Relaxed surfaces of ZrCuZn2 (Fm-3m)

Miller indices refer to the conventional cell with roughly a = 6.2 Å. A slab's termination, or an adsorbate's site, needn't be the most stable one. Unless it was free, the lattice is the bulk crystal's, which may come from another functional.

A (110) slab (14 Cu, 28 Zn and 14 Zr atoms), relaxed in r2SCAN:
56
Lattice="7.6477 0 0 2.5492 7.2103 0 0 0 28.2462" pbc="T T F"
Zn 2.011 4.121 6.726
Zn 5.647 6.692 6.726
Zn 5.3 1.039 7.461
Zn 7.457 2.564 7.461
Zr 4.759 4.091 7.567
Zr 2.899 6.722 7.567
Cu 2.554 1.801 7.732
Cu 7.653 5.407 7.732
Zr 1.522 3.776 9.364
Zr 6.136 7.038 9.364
Zn 1.127 1.026 9.722
Zn 3.982 2.577 9.722
Zn 6.446 4.32 9.722
Zn 8.86 6.494 9.722
Cu 6.378 1.801 9.799
Cu 3.829 5.407 9.918
Zn 4.973 0.808 11.692
Zn 7.784 2.795 11.692
Cu 2.554 1.801 11.844
Cu 7.653 5.407 11.844
Zn 2.505 4.471 11.886
Zn 5.153 6.343 11.886
Zr 7.642 0.015 11.966
Zr 5.115 3.588 11.966
Cu 6.378 1.801 14.017
Zr 3.868 0.027 14.103
Zn 1.345 0.903 14.091
Zn 3.764 2.7 14.091
Zr 8.888 3.576 14.103
Zn 6.403 4.566 14.091
Zn 8.903 6.248 14.091
Cu 3.829 5.407 14.185
Zr 7.645 0.011 16.217
Zr 5.112 3.592 16.217
Zn 5.05 0.863 16.365
Cu 2.554 1.801 16.358
Zn 7.706 2.74 16.365
Cu 7.653 5.407 16.358
Zn 2.446 4.429 16.457
Zn 5.212 6.384 16.457
Cu 6.378 1.801 18.336
Cu 3.829 5.407 18.382
Zn 1.309 0.735 18.474
Zn 3.8 2.868 18.474
Zn 6.232 4.588 18.474
Zn 9.074 6.225 18.474
Zr 4.016 0.131 18.814
Zr 8.741 3.472 18.814
Cu 2.554 1.801 20.458
Cu 7.653 5.407 20.458
Zr 7.313 0.48 20.66
Zr 5.444 3.123 20.66
Zn 2.758 4.649 20.753
Zn 4.9 6.164 20.753
Zn 4.561 0.516 21.454
Zn 8.196 3.087 21.454

A (311) slab (14 Cu, 28 Zn and 14 Zr atoms), relaxed in r2SCAN:
56
Lattice="4.4154 0 0 0 14.6442 0 0 0 28.1791" pbc="T T F"
Zr 0 0.49 7.999
Zn 2.208 5.36 8.037
Zn 0 12.2 8.126
Zn 0 6.67 8.271
Cu 0 9.262 8.687
Zn 2.208 13.575 8.653
Cu 2.208 1.825 8.834
Zr 0 3.98 9.112
Zn 2.208 7.922 9.058
Zr 2.208 10.753 9.123
Zn 0 1.622 10.364
Cu 0 13.302 10.417
Cu 2.208 5.771 10.564
Zn 0 10.568 10.819
Zn 2.208 3.219 10.918
Zr 0 7.796 10.928
Zr 2.208 0.296 11.177
Zn 2.208 12.249 11.432
Zn 0 5.147 11.689
Cu 2.208 9.894 12.227
Cu 0 2.745 12.53
Zn 2.208 7.323 12.558
Zn 0 0.078 12.738
Zr 0 12.022 13.068
Zr 2.208 4.673 13.271
Zn 0 9.215 13.37
Zn 2.208 1.905 13.557
Cu 0 6.656 14.09
Cu 2.208 13.979 14.09
Zn 2.208 11.408 14.622
Zn 0 4.098 14.809
Zr 2.208 8.64 14.908
Zr 0 1.291 15.112
Zn 0 13.234 15.441
Zn 2.208 5.99 15.621
Cu 0 10.568 15.649
Cu 2.208 3.419 15.952
Zn 0 8.166 16.49
Zn 2.208 1.064 16.747
Zr 2.208 13.017 17.002
Zr 0 5.516 17.252
Zn 2.208 10.094 17.261
Zn 0 2.745 17.36
Cu 2.208 7.542 17.615
Cu 0 0.01 17.762
Zn 0 11.691 17.815
Zr 2.208 2.56 19.056
Zn 2.208 5.391 19.121
Zr 0 9.333 19.067
Cu 2.208 11.488 19.345
Cu 0 4.051 19.492
Zn 2.208 14.382 19.526
Zn 0 6.643 19.908
Zn 0 1.113 20.053
Zn 2.208 7.953 20.142
Zr 0 12.823 20.18

A (331) slab (16 Cu, 32 Zn and 16 Zr atoms), relaxed in r2SCAN with the first 22 atoms held:
64
Lattice="8.8308 0 0 2.2077 9.6231 0 0 0 26.4603" pbc="T T F"
Zn 2.208 5.571 11.439
Zn 6.623 5.571 11.439
Cu 4.415 4.052 11.798
Cu 8.831 4.052 11.798
Zn 2.208 2.532 12.156
Zn 6.623 2.532 12.156
Zr 4.415 1.013 12.514
Zr 8.831 1.013 12.514
Zn 4.415 9.117 12.872
Zn 8.831 9.117 12.872
Cu 2.208 7.597 13.23
Cu 6.623 7.597 13.23
Zn 4.415 6.078 13.588
Zn 8.831 6.078 13.588
Zr 2.208 4.558 13.946
Zr 6.623 4.558 13.946
Zn 4.415 3.039 14.305
Zn 8.831 3.039 14.305
Cu 2.208 1.519 14.663
Cu 6.623 1.519 14.663
Zn 0 0 15.021
Zn 4.415 0 15.021
Zn 6.809 1.763 7.69
Cu 4.461 2.77 7.856
Zn 8.896 7.112 8
Zn 2.371 1.108 8.109
Zr 7.28 9.357 8.199
Zn 4.412 5.438 8.388
Zn 4.543 8.154 8.367
Zr 10.666 9.282 8.38
Cu 6.634 6.624 9.136
Cu 2.239 6.574 9.162
Zn 8.822 4.888 9.262
Zr 2.513 3.645 9.533
Zr 6.288 3.68 9.592
Zn 8.826 2.181 9.751
Zn 4.376 1.698 10.005
Cu 2.086 0.507 10.544
Cu 6.708 0.543 10.456
Zn 6.516 8.667 10.72
Zr 4.432 6.927 10.863
Zr 8.807 7.173 10.865
Zn 2.284 8.557 10.879
Zn 6.546 6.638 15.581
Zr 8.855 8.021 15.596
Zr 4.398 8.268 15.597
Zn 2.315 6.528 15.741
Cu 4.537 5.064 15.916
Cu 8.746 5.028 16.004
Zn 2.247 3.874 16.456
Zn 6.628 3.39 16.71
Zr 4.11 1.926 16.927
Zr 9.166 1.892 16.868
Zn 6.632 0.683 17.198
Cu 2.197 8.57 17.324
Cu 6.591 8.621 17.299
Zn 2.211 0.133 18.072
Zr 6.996 5.913 18.08
Zn 4.288 7.04 18.094
Zr 1.551 5.838 18.261
Zn 4.252 4.463 18.352
Zn 8.765 8.083 18.46
Cu 2.162 2.801 18.604
Zn 8.645 3.808 18.77

A (211) slab (9 Cu, 18 Zn and 9 Zr atoms), relaxed in r2SCAN:
36
Lattice="4.4154 0 0 0 10.8154 0 0 0 25.1969" pbc="T T F"
Zn 0 2.92 6.988
Zn 0 8.209 7.726
Zr 0 0.271 7.807
Cu 0 5.39 7.783
Zn 2.208 3.949 7.927
Zr 2.208 6.719 8.516
Zn 2.208 9.547 8.504
Cu 2.208 1.526 8.993
Zr 0 3.546 9.704
Zn 0 6.278 10.13
Cu 0 9.015 10.196
Zn 0 0.941 10.328
Zn 2.208 7.831 11.074
Zr 2.208 10.559 11.235
Cu 2.208 5.289 11.329
Zn 2.208 2.639 11.364
Zn 0 4.413 12.383
Cu 0 1.803 12.598
Zr 0 7.21 12.598
Zn 0 10.007 12.814
Zn 2.208 0.966 13.833
Cu 2.208 9.132 13.867
Zr 2.208 3.862 13.962
Zn 2.208 6.589 14.123
Zn 0 2.664 14.868
Cu 0 5.406 15.001
Zn 0 8.142 15.067
Zr 0 0.059 15.493
Cu 2.208 2.079 16.204
Zn 2.208 4.874 16.693
Zr 2.208 7.702 16.681
Zn 2.208 10.471 17.27
Zr 0 3.334 17.39
Cu 0 9.03 17.414
Zn 0 6.212 17.471
Zn 0 0.685 18.209
